Relaxed structures from a DFT study of the aqueous cleavage of the Si-O bond of SiF3-OSi(CH3)3 (a cluster model of a silylated oxide or low-k film) by HF2⁻; 3 further explicit waters

They can include metastable forms and fragments. Learned potentials proposed many of the starting structures.

The reactants' complex (3 C, 5 F, 16 H, 4 O and 2 Si atoms, charge -1, singlet), relaxed in B3LYP-D4 in a continuum of water:
30
pbc="F F F"
C -0.381 -0.834 3.178
Si -0.057 -0.753 1.348
C 1.38 -1.821 0.851
C -1.583 -1.106 0.351
O 0.386 0.84 0.993
Si 0.661 2.322 1.435
F 0.929 2.392 3.011
F -0.551 3.325 1.22
F 1.97 2.957 0.8
F 0.237 2.567 -1.387
F -1.954 1.988 -1.696
O -2.017 -0.107 -3.468
O 1.928 0.63 -1.953
O 0.395 -1.435 -2.9
H -0.702 -1.85 3.463
H -1.178 -0.13 3.471
H 0.526 -0.589 3.754
H 2.291 -1.536 1.403
H 1.587 -1.735 -0.227
H 1.162 -2.879 1.074
H -1.384 -0.998 -0.726
H -2.4 -0.419 0.623
H -1.927 -2.138 0.535
H -0.903 2.268 -1.54
H -2.015 0.64 -2.832
H -1.182 -0.591 -3.276
H 1.299 1.362 -1.721
H 2.295 0.342 -1.104
H 0.962 -0.706 -2.54
H 0.225 -2.008 -2.137

The products' complex (3 C, 5 F, 16 H, 4 O and 2 Si atoms, charge -1, singlet), relaxed in B3LYP-D4 in a continuum of water:
30
pbc="F F F"
C -3.004 -0.342 -0.408
Si -1.632 -0.908 0.721
C -1.236 -2.708 0.436
C -2.011 -0.551 2.508
O -0.252 0.004 0.39
Si 2.55 0.701 -2.312
F 3.379 -0.558 -1.554
F 2.564 -0.056 -3.812
F 1.058 -0.076 -1.918
F 4.007 1.496 -2.624
F 1.678 2.031 -2.877
O 2.251 -0.052 1.498
O 0.228 2.7 0.139
O 2.506 1.544 -0.621
H -2.733 -0.498 -1.465
H -3.931 -0.906 -0.208
H -3.218 0.73 -0.263
H -0.941 -2.884 -0.612
H -0.41 -3.041 1.086
H -2.115 -3.339 0.65
H -2.201 0.524 2.663
H -1.171 -0.849 3.156
H -2.907 -1.105 2.833
H -0.142 1.801 0.31
H 2.309 0.447 2.327
H 2.56 0.926 0.166
H 0.169 -0.094 -0.496
H -0.33 3.074 -0.56
H 1.287 -0.106 1.293
H 1.688 2.094 -0.445

An intermediate (3 C, 5 F, 16 H, 4 O and 2 Si atoms, charge -1, singlet), relaxed in B3LYP-D4 in a continuum of water:
30
pbc="F F F"
C -1.413 -0.124 1.898
Si 0.193 -0.776 1.214
C -0.068 -2.401 0.352
C 1.488 -0.87 2.545
O 0.67 0.406 0.061
Si 2.161 0.54 -1.078
F 2.986 1.353 0.154
F 2.67 -0.946 -0.47
F 1.508 2.007 -1.622
F 3.476 0.654 -2.124
F 1.243 -0.281 -2.278
O -0.764 2.551 -0.017
O -2.855 1.504 -1.358
O -1.429 -0.431 -2.64
H -1.276 0.845 2.403
H -2.168 0.002 1.106
H -1.812 -0.838 2.637
H -0.407 -3.151 1.085
H -0.843 -2.314 -0.426
H 0.859 -2.766 -0.114
H 2.441 -1.259 2.16
H 1.141 -1.539 3.351
H 1.668 0.124 2.984
H -0.229 3.03 -0.67
H 0.094 1.25 0.049
H -1.573 2.256 -0.515
H -3.241 2.069 -2.044
H -2.365 0.795 -1.849
H -0.465 -0.376 -2.458
H -1.689 -1.315 -2.338

An intermediate (3 C, 5 F, 16 H, 4 O and 2 Si atoms, charge -1, singlet), relaxed in B3LYP-D4 in a continuum of water:
30
pbc="F F F"
C -2.392 1.706 -0.579
Si -1.358 0.364 0.198
C -0.426 1.028 1.67
C -2.386 -1.111 0.691
O -0.184 -0.118 -0.907
Si -0.093 -1.135 -2.197
F 0.245 -0.527 -3.679
F -0.25 -2.751 -1.985
F -1.742 -1.041 -2.554
F 1 -2.757 1.985
F 1.6 -1.328 -1.962
O 3.151 0.867 1.252
O 1.891 1.769 -1
O 2.623 -1.692 0.527
H -2.947 1.329 -1.452
H -1.756 2.544 -0.909
H -3.121 2.1 0.149
H 0.24 0.261 2.096
H 0.186 1.902 1.397
H -1.133 1.341 2.456
H -1.75 -1.922 1.082
H -3.095 -0.824 1.486
H -2.966 -1.504 -0.158
H 2.255 -1.58 -0.377
H 2.829 -0.77 0.838
H 2.593 1.098 2.01
H 2.71 1.295 0.475
H 1.463 2.635 -0.927
H 1.662 -2.299 1.373
H 1.153 1.12 -0.999

An intermediate (3 C, 5 F, 16 H, 4 O and 2 Si atoms, charge -1, singlet), relaxed in B3LYP-D4 in a continuum of water:
30
pbc="F F F"
C 1.084 2.078 0.48
Si 1.256 0.24 0.687
C 1.879 -0.244 2.37
C 2.331 -0.479 -0.653
O -0.284 -0.486 0.438
Si -1.953 -0.223 1.257
F -3.449 0.032 1.983
F -1.668 -1.599 2.187
F -1.17 0.769 2.37
F -2.617 -1.132 0.01
F -1.761 1.295 -2.106
O -0.311 -2.326 -1.365
O -0.449 -0.566 -3.388
O -2.197 1.244 0.203
H 0.421 2.517 1.24
H 0.685 2.324 -0.517
H 2.076 2.55 0.575
H 1.255 0.178 3.171
H 2.911 0.123 2.504
H 1.893 -1.341 2.479
H 2.43 -1.571 -0.555
H 3.34 -0.039 -0.582
H 1.931 -0.254 -1.654
H -0.302 -1.234 -0.262
H -0.374 -1.76 -2.183
H -0.961 0.153 -2.929
H -1.967 1.247 -0.919
H -0.99 -0.821 -4.15
H -1.187 -2.734 -1.279
H -1.851 2.062 0.59

An intermediate (3 C, 5 F, 16 H, 4 O and 2 Si atoms, charge -1, singlet), relaxed in B3LYP-D4 in a continuum of water:
30
pbc="F F F"
C -2.756 0.538 -0.174
Si -1.279 0.916 0.914
C -1.436 -0.078 2.496
C -1.248 2.733 1.356
O 0.13 0.428 0.19
Si 1.05 1.049 -1.158
F 1.7 2.323 -0.238
F 1.977 1.55 -2.507
F 2.372 0.029 -0.698
F -0.236 2.022 -1.694
F 0.432 -0.265 -2.178
O 3.455 -2.077 -1.945
O 0.79 -2.076 0.81
O 0.97 -2.668 -1.62
H -2.766 -0.528 -0.46
H -3.696 0.75 0.364
H -2.746 1.139 -1.095
H -2.31 0.264 3.075
H -1.571 -1.154 2.293
H -0.542 0.039 3.132
H -1.181 3.368 0.46
H -2.169 3.004 1.901
H -0.39 2.967 2.008
H 1.977 -2.633 -1.785
H 0.552 -1.112 0.645
H 4.103 -2.521 -1.375
H 0.666 -1.756 -1.941
H 0.041 -2.456 1.295
H 0.87 -2.564 -0.579
H 3.241 -1.228 -1.492
